Relaxed surfaces of Zr5AgSb3 (P63/mcm)

Miller indices refer to the conventional cell with roughly a = 8.8 Å, c = 5.9 Å. A slab's termination, or an adsorbate's site, needn't be the most stable one. Unless it was free, the lattice is the bulk crystal's, which may come from another functional.

A (10-10) slab (2 Ag, 6 Sb and 10 Zr atoms), relaxed in RPBE:
18
Lattice="5.9411 0 0 0 8.7854 0 0 0 20.7724" pbc="T T F"
Sb 1.485 2.605 7.377
Sb 4.456 6.18 7.377
Zr 0 0 8.015
Zr 2.971 0 8.015
Zr 4.456 3.15 8.197
Zr 1.485 5.636 8.197
Sb 4.456 1.138 10.386
Zr 1.485 1.905 10.386
Ag 0 4.393 10.386
Ag 2.971 4.393 10.386
Zr 4.456 6.881 10.386
Sb 1.485 7.647 10.386
Zr 4.456 3.15 12.575
Zr 1.485 5.636 12.575
Zr 0 0 12.757
Zr 2.971 0 12.757
Sb 1.485 2.605 13.395
Sb 4.456 6.18 13.395

A (10-10) slab with H added as an adsorbate (2 Ag, 1 H, 6 Sb and 10 Zr atoms), relaxed in RPBE with the first 12 atoms held:
19
Lattice="5.9411 0 0 0 8.7854 0 0 0 20.7724" pbc="T T F"
Sb 1.485 2.605 6.127
Sb 4.456 6.18 6.127
Zr 0 0 6.765
Zr 2.971 0 6.765
Zr 4.456 3.15 6.947
Zr 1.485 5.636 6.947
Sb 4.456 1.138 9.136
Zr 1.485 1.905 9.136
Ag 0 4.393 9.136
Ag 2.971 4.393 9.136
Zr 4.456 6.881 9.136
Sb 1.485 7.647 9.136
Zr 4.456 3.122 11.319
Zr 1.485 5.675 11.377
Zr 0.01 8.756 11.498
Zr 2.961 8.756 11.498
Sb 1.485 2.585 12.133
Sb 4.456 6.153 12.13
H 1.485 7.526 12.42
